Relaxed structures: Pnma LaLuO3(100) on R-3m NaTmS2(10-14)

2 cells of LaLuO3(100) on 3 of NaTmS2(10-14), with [010] along [20-2-1]; the film is strained by +1.1% and −4.2% in the plane and +1.4% along its normal. The learned potential PET-MAD placed the film on the substrate, for up to three pairs of terminations. DFT then relaxed up to 6 Å on each side of the interface, with the rest of the substrate held and the rest of the film rigid, and the same atoms of each slab alone.

The interface (28 La, 28 Lu, 21 Na, 84 O, 42 S and 21 Tm atoms), relaxed in r2SCAN+rVV10:
224
Lattice="0 7.9459 0 -11.6881 0 0 0 0 53.76" pbc="T T F"
S -9.737 6.443 7.193
S -5.841 6.443 7.193
S -1.945 6.443 7.193
Na -11.685 4.378 7.324
Na -7.79 4.378 7.324
Na -3.894 4.378 7.324
S -9.739 2.208 7.405
S -5.843 2.208 7.405
S -1.947 2.208 7.405
Tm -7.791 0.276 7.492
Tm -3.895 0.276 7.492
Tm 0.001 0.276 7.492
S -7.792 0.431 10.14
S -3.896 0.431 10.14
S 0 0.431 10.14
Tm -9.741 2.361 10.139
Tm -5.844 2.361 10.139
Tm -1.948 2.361 10.139
Na -9.741 6.289 10.133
Na -5.845 6.289 10.133
Na -1.949 6.289 10.133
S -7.793 4.237 10.231
S -3.897 4.237 10.231
S -0.001 4.237 10.231
S -9.74 2.413 12.907
S -5.844 2.413 12.907
S -1.948 2.413 12.907
Na -7.792 0.305 12.991
Na -3.896 0.305 12.991
Na 0 0.305 12.991
Tm -7.792 4.278 12.991
Tm -3.896 4.278 12.991
Tm 0 4.278 12.991
S -9.74 6.143 13.074
S -5.844 6.143 13.074
S -1.948 6.143 13.074
S -7.792 4.323 15.688
S -3.896 4.323 15.688
S 0 4.323 15.688
Na -9.74 2.215 15.772
Na -5.844 2.215 15.772
Na -1.948 2.215 15.772
Tm -9.74 6.188 15.772
Tm -5.844 6.188 15.772
Tm -1.948 6.188 15.772
S -7.792 0.107 15.855
S -3.896 0.107 15.855
S 0 0.107 15.855
S -9.74 6.233 18.47
S -5.844 6.233 18.47
S -1.948 6.233 18.47
Tm -7.792 0.152 18.553
Tm -3.896 0.152 18.553
Tm 0 0.152 18.553
S -9.74 2.018 18.637
S -5.844 2.018 18.637
S -1.948 2.018 18.637
Na -7.792 4.125 18.553
Na -3.896 4.125 18.553
Na 0 4.125 18.553
S -3.894 0.219 21.207
S -11.668 0.206 21.291
S -7.807 0.202 21.29
Tm -5.896 2.069 21.313
Tm -1.9 2.061 21.314
S -3.895 3.955 21.268
Na -9.731 6.024 21.333
Na -1.901 6.061 21.336
Na -5.892 6.06 21.395
Tm -9.73 2.103 21.452
S -11.675 3.947 21.542
S -7.799 3.954 21.57
Tm -3.901 4.013 23.79
Na -3.895 7.924 23.905
S -5.712 2.101 23.964
S -2.07 2.117 23.99
S -9.728 2.098 24.172
S -2.025 5.839 24.218
Na -0.185 0.076 24.32
Na -7.6 0.09 24.366
Tm -7.63 3.879 24.443
Tm -0.133 3.905 24.372
S -5.733 5.798 24.383
S -9.72 5.623 25.206
O -0.742 3.84 26.404
O -7.03 3.8 26.504
O -0.923 0.255 26.583
O -6.953 0.276 26.656
O -4.144 2.096 27.061
La -1.857 6.081 27.2
La -7.7 6.096 27.366
Lu -5.002 0.207 27.537
O -10.057 2.084 27.529
Lu -5.02 3.97 27.509
Lu -10.791 0.126 27.633
La -1.923 2.072 27.635
Lu -10.695 4.078 27.628
O -5.366 6.053 27.769
La -7.842 2.023 27.879
O -11.42 6.06 28.028
O -3.106 4.469 28.56
O -3.107 7.627 28.61
O -8.953 4.59 28.798
O -8.968 7.578 28.772
O -5.991 3.602 29.306
O -0.112 0.545 29.429
O -5.957 0.554 29.361
O -0.124 3.636 29.396
O -2.67 2.089 30.147
La -4.716 6.068 30.162
O -8.425 2.087 30.304
La -10.664 6.066 30.304
Lu -1.945 0.131 30.492
Lu -1.943 4.05 30.473
Lu -7.76 4.089 30.548
Lu -7.76 0.086 30.564
La -10.709 2.101 30.826
O -6.987 6.061 30.77
O -1.324 6.061 30.806
La -4.886 2.095 30.87
O -3.732 4.492 31.668
O -3.727 7.628 31.682
O -9.508 4.553 31.75
O -9.505 7.567 31.756
O -6.635 0.557 32.379
O -0.791 0.557 32.379
O -6.635 3.627 32.378
O -0.79 3.627 32.378
O -9.956 2.091 33.236
O -4.112 2.091 33.236
La -7.798 6.064 33.224
La -1.954 6.064 33.224
Lu -10.669 0.105 33.544
Lu -4.825 0.105 33.544
Lu -10.669 4.078 33.544
Lu -4.825 4.078 33.544
La -7.694 2.091 33.859
La -1.85 2.091 33.859
O -11.383 6.064 33.855
O -5.539 6.064 33.855
O -8.856 4.531 34.706
O -3.012 4.531 34.706
O -8.852 7.602 34.703
O -3.008 7.602 34.703
O -5.932 0.556 35.403
O -0.088 0.556 35.403
O -5.933 3.626 35.401
O -0.089 3.626 35.401
La -10.616 6.065 36.248
La -4.772 6.065 36.248
O -8.457 2.093 36.253
O -2.613 2.093 36.253
Lu -7.745 0.105 36.562
Lu -1.901 0.105 36.562
Lu -7.746 4.08 36.561
Lu -1.902 4.08 36.561
La -10.719 2.092 36.88
La -4.875 2.092 36.88
O -7.029 6.066 36.874
O -1.185 6.066 36.874
O -9.555 4.532 37.729
O -3.711 4.532 37.729
O -9.559 7.6 37.727
O -3.715 7.6 37.727
O -6.635 0.557 38.419
O -0.791 0.557 38.419
O -6.635 3.627 38.418
O -0.79 3.627 38.418
O -9.956 2.091 39.276
O -4.112 2.091 39.276
La -7.798 6.064 39.264
La -1.954 6.064 39.264
Lu -10.669 0.105 39.584
Lu -4.825 0.105 39.584
Lu -10.669 4.078 39.584
Lu -4.825 4.078 39.584
La -7.694 2.091 39.899
La -1.85 2.091 39.899
O -11.383 6.064 39.894
O -5.539 6.064 39.894
O -8.856 4.531 40.746
O -3.012 4.531 40.746
O -8.852 7.602 40.742
O -3.008 7.602 40.742
O -5.932 0.556 41.442
O -0.088 0.556 41.442
O -5.933 3.626 41.441
O -0.089 3.626 41.441
La -10.611 6.065 42.243
La -4.767 6.065 42.243
O -8.437 2.093 42.343
O -2.593 2.093 42.343
Lu -7.713 0.099 42.633
Lu -1.869 0.099 42.633
Lu -7.714 4.088 42.632
Lu -1.87 4.088 42.632
La -10.759 2.092 42.974
La -4.915 2.092 42.974
O -6.994 6.066 42.956
O -1.15 6.066 42.956
O -9.572 4.527 43.729
O -3.728 4.527 43.729
O -9.573 7.603 43.727
O -3.729 7.603 43.727
O -6.514 0.588 44.436
O -0.67 0.588 44.436
O -6.515 3.596 44.437
O -0.671 3.596 44.437
O -10.098 2.092 45.406
O -4.253 2.092 45.406
La -7.672 6.065 45.448
La -1.828 6.065 45.448
Lu -10.501 4.191 45.574
Lu -4.657 4.191 45.574
Lu -10.501 7.94 45.572
Lu -4.657 7.94 45.572
La -7.814 2.092 45.873
La -1.97 2.092 45.873
O -11.342 6.065 46.072
O -5.498 6.065 46.072
O -8.58 4.219 46.502
O -2.736 4.219 46.502
O -8.581 7.908 46.499
O -2.737 7.908 46.499

The strained slab of Pnma LaLuO3(100) alone (28 La, 28 Lu and 84 O atoms), relaxed in r2SCAN+rVV10:
140
Lattice="0 7.9459 0 -11.6881 0 0 0 0 33.6" pbc="T T F"
O -6.911 0.269 6.9
O -1.067 0.269 6.9
O -6.911 3.964 6.9
O -1.067 3.964 6.899
O -10.024 2.117 7.31
O -4.18 2.117 7.31
La -7.684 6.089 7.545
La -1.84 6.089 7.545
Lu -10.846 0.24 7.809
Lu -5.002 0.24 7.809
Lu -10.846 3.993 7.809
Lu -5.002 3.993 7.809
La -7.836 2.116 7.941
La -1.992 2.117 7.941
O -11.178 6.09 7.911
O -5.334 6.089 7.911
O -8.996 4.558 8.951
O -3.152 4.558 8.951
O -8.996 7.62 8.951
O -3.152 7.62 8.951
O -5.943 0.575 9.632
O -0.099 0.575 9.632
O -5.943 3.658 9.631
O -0.099 3.657 9.631
O -8.486 2.116 10.438
O -2.642 2.116 10.438
La -10.572 6.089 10.409
La -4.728 6.089 10.409
Lu -7.777 0.141 10.743
Lu -1.933 0.14 10.743
Lu -7.777 4.092 10.743
Lu -1.933 4.092 10.743
O -7.06 6.089 10.955
O -1.216 6.089 10.955
La -10.721 2.116 11.109
La -4.877 2.116 11.109
O -9.529 4.567 11.955
O -3.685 4.567 11.955
O -9.53 7.611 11.954
O -3.686 7.611 11.954
O -6.641 0.582 12.609
O -0.797 0.582 12.609
O -6.64 3.651 12.608
O -0.796 3.651 12.608
O -9.961 2.115 13.466
O -4.117 2.115 13.466
La -7.803 6.089 13.454
La -1.96 6.089 13.454
Lu -10.674 0.129 13.774
Lu -4.83 0.129 13.774
Lu -10.674 4.102 13.774
Lu -4.83 4.102 13.774
La -7.7 2.116 14.089
La -1.855 2.116 14.089
O -11.389 6.089 14.084
O -5.545 6.089 14.084
O -8.861 4.555 14.936
O -3.018 4.555 14.936
O -8.857 7.626 14.932
O -3.013 7.626 14.932
O -5.937 0.58 15.632
O -0.093 0.58 15.632
O -5.938 3.651 15.631
O -0.094 3.651 15.631
O -8.462 2.117 16.483
O -2.618 2.117 16.483
La -10.621 6.089 16.477
La -4.777 6.089 16.477
Lu -7.75 0.13 16.791
Lu -1.906 0.13 16.791
Lu -7.751 4.105 16.79
Lu -1.907 4.105 16.79
La -10.724 2.116 17.109
La -4.88 2.116 17.109
O -7.035 6.09 17.104
O -1.191 6.09 17.104
O -9.561 4.556 17.959
O -3.717 4.556 17.959
O -9.564 7.624 17.957
O -3.72 7.624 17.957
O -6.641 0.582 18.648
O -0.797 0.582 18.648
O -6.64 3.651 18.647
O -0.796 3.651 18.647
O -9.961 2.115 19.505
O -4.117 2.115 19.505
La -7.803 6.089 19.494
La -1.96 6.089 19.494
Lu -10.674 0.129 19.813
Lu -4.83 0.129 19.813
Lu -10.674 4.102 19.814
Lu -4.83 4.102 19.814
La -7.7 2.116 20.129
La -1.855 2.116 20.129
O -11.389 6.089 20.124
O -5.545 6.089 20.124
O -8.861 4.555 20.975
O -3.018 4.555 20.975
O -8.857 7.626 20.972
O -3.013 7.626 20.972
O -5.937 0.58 21.672
O -0.093 0.58 21.672
O -5.938 3.651 21.671
O -0.094 3.651 21.671
La -10.617 6.089 22.473
La -4.773 6.089 22.473
O -8.442 2.118 22.573
O -2.598 2.118 22.573
Lu -7.718 0.123 22.862
Lu -1.874 0.123 22.862
Lu -7.719 4.112 22.862
Lu -1.875 4.112 22.862
La -10.764 2.116 23.203
La -4.92 2.116 23.203
O -7 6.09 23.186
O -1.155 6.09 23.186
O -9.577 4.551 23.958
O -3.733 4.551 23.958
O -9.578 7.627 23.956
O -3.734 7.627 23.956
O -6.52 0.612 24.666
O -0.676 0.612 24.666
O -6.52 3.62 24.666
O -0.676 3.62 24.666
O -10.103 2.116 25.635
O -4.259 2.116 25.635
La -7.678 6.089 25.678
La -1.833 6.089 25.678
Lu -10.506 0.018 25.802
Lu -4.662 0.018 25.802
Lu -10.506 4.215 25.804
Lu -4.662 4.215 25.804
La -7.819 2.116 26.102
La -1.975 2.116 26.102
O -11.347 6.089 26.301
O -5.503 6.089 26.301
O -8.585 4.243 26.731
O -2.741 4.243 26.731
O -8.586 7.932 26.729
O -2.742 7.932 26.729
